Relaxed surfaces of CsNaInY2F9O2 (Amm2)

Miller indices refer to the conventional cell with roughly a = 4.3 Å, b = 8.1 Å, c = 14.0 Å. A slab's termination, or an adsorbate's site, needn't be the most stable one. Unless it was free, the lattice is the bulk crystal's, which may come from another functional.

A (001) slab (2 Cs, 18 F, 2 In, 2 Na, 4 O and 4 Y atoms), relaxed in r2SCAN+rVV10 with the first 12 atoms held:
32
Lattice="4.2861 0 0 0 8.1486 0 0 0 29.0456" pbc="T T F"
F 2.143 1.853 12.59
F 2.143 6.295 12.59
Y 0 2.242 12.839
Y 0 5.906 12.839
F 0 0 13.151
O 0.767 4.074 13.896
O 3.519 4.074 13.896
F 0 1.987 15.15
F 0 6.161 15.15
In 0 4.074 15.966
Cs 2.143 0 16.159
F 2.143 4.074 16.318
F 0 1.745 8.057
F 0 6.403 8.057
In 0 0 9.03
Cs 2.143 4.074 9.024
F 2.143 0 9.264
F 0 1.296 10.764
F 0 6.853 10.764
F 0 4.074 11.405
Na 2.143 0 11.454
F 0 2.78 17.708
F 0 5.368 17.708
F 0 0 18.302
Na 2.143 4.074 18.483
F 2.143 2.146 19.475
F 2.143 6.003 19.475
Y 0 1.732 19.743
Y 0 6.417 19.743
F 0 4.074 20.165
O 0.749 0 20.912
O 3.537 0 20.912

A (010) slab (3 Cs, 27 F, 3 In, 3 Na, 6 O and 6 Y atoms), relaxed in r2SCAN+rVV10:
48
Lattice="4.2861 0 0 0 13.9195 0 0 0 30.1012" pbc="T T F"
F 2.052 8.603 8.578
F 3.993 10.789 9.095
Y 4.227 8.752 9.319
F 0.045 3.535 9.673
Na 2.544 2.287 10.576
O 0.374 6.848 10.602
O 3.288 7.41 10.84
Cs 2.031 12.212 10.898
F 4.174 0.684 10.997
In 0.109 4.835 11.21
F 0.749 9.447 11.207
F 2.242 4.59 11.26
F 4.274 3.143 12.406
F 2.125 1.303 12.689
Y 0.031 8.018 12.792
F 4.251 12.593 12.967
F 0.048 5.797 13.079
Y 4.274 1.028 13.174
F 2.166 8.023 13.277
F 4.198 10.045 13.759
F 0.004 2.448 15.031
Cs 2.163 4.577 15.041
F 0.004 7.71 15.037
Na 2.142 9.299 15.036
F 2.138 11.441 15.038
In 4.278 11.822 15.034
O 0.746 13.89 15.033
O 3.496 13.9 15.033
F 0.088 10.048 16.317
F 2.13 8.029 16.799
Y 4.252 1.031 16.891
F 4.284 5.798 16.989
F 4.283 12.597 17.102
Y 4.265 8.018 17.283
F 2.094 1.286 17.376
F 4.134 3.147 17.649
F 2.057 4.577 18.798
In 4.227 4.833 18.858
F 3.551 9.447 18.871
F 4.163 0.704 19.07
Cs 2.191 12.175 19.148
O 1.004 7.404 19.236
Na 2.436 2.251 19.484
O 3.915 6.842 19.461
F 4.157 3.542 20.399
Y 0.055 8.736 20.762
F 0.281 10.771 20.998
F 2.229 8.584 21.499

A (111) slab (3 Cs, 27 F, 3 In, 3 Na, 6 O and 6 Y atoms), relaxed in r2SCAN+rVV10 with the first 19 atoms held:
48
Lattice="8.0646 0 0 -3.9479 8.2354 0 0 0 27.4131" pbc="T T F"
F 4.076 8.09 11.536
F 5.413 0.369 11.85
F 2.688 0.457 11.903
F 2.014 5.941 12.736
Y 4.09 1.975 12.829
F -1.712 5.969 12.753
F 6.239 2.713 13.279
F 1.967 2.783 13.321
O 4.104 4.18 13.274
Na 0.174 6.86 13.297
F 4.109 0.465 14.418
F 0.164 4.475 14.353
Cs 0.092 0.639 14.524
Y -2.124 4.675 14.474
In 2.317 4.674 14.474
O 4.104 3.381 14.584
F 4.076 5.86 15.196
F 1.466 6.374 15.51
F -1.259 6.462 15.563
F 5.655 2.648 8.076
F 2.793 3.078 8.401
Na 4.148 0.981 8.598
Y 4.508 4.054 9.12
F 2.018 8.11 9.131
F -1.648 8.203 9.107
O 4.266 6.287 9.3
Cs 0.156 2.234 9.597
F -1.682 4.799 10.031
O 3.796 5.633 10.582
Y -2.061 6.912 10.706
F 4.275 2.661 10.759
F 0.243 6.517 10.783
In 2.295 7.063 10.823
F -1.529 3.577 16.402
F 1.795 3.658 16.391
Y 0.157 8 16.502
Na 0.109 4.95 16.766
F 6.228 0.437 16.997
F 1.931 0.481 17.011
O 4.107 2.082 17.036
In 2.141 2.312 17.943
Y 6.052 2.379 18.094
Cs 3.711 6.185 18.082
F 0.398 6.609 18.065
O 4.065 1.328 18.379
F 0.134 2.072 18.486
F 5.639 4.111 19.1
F 2.366 3.811 19.199
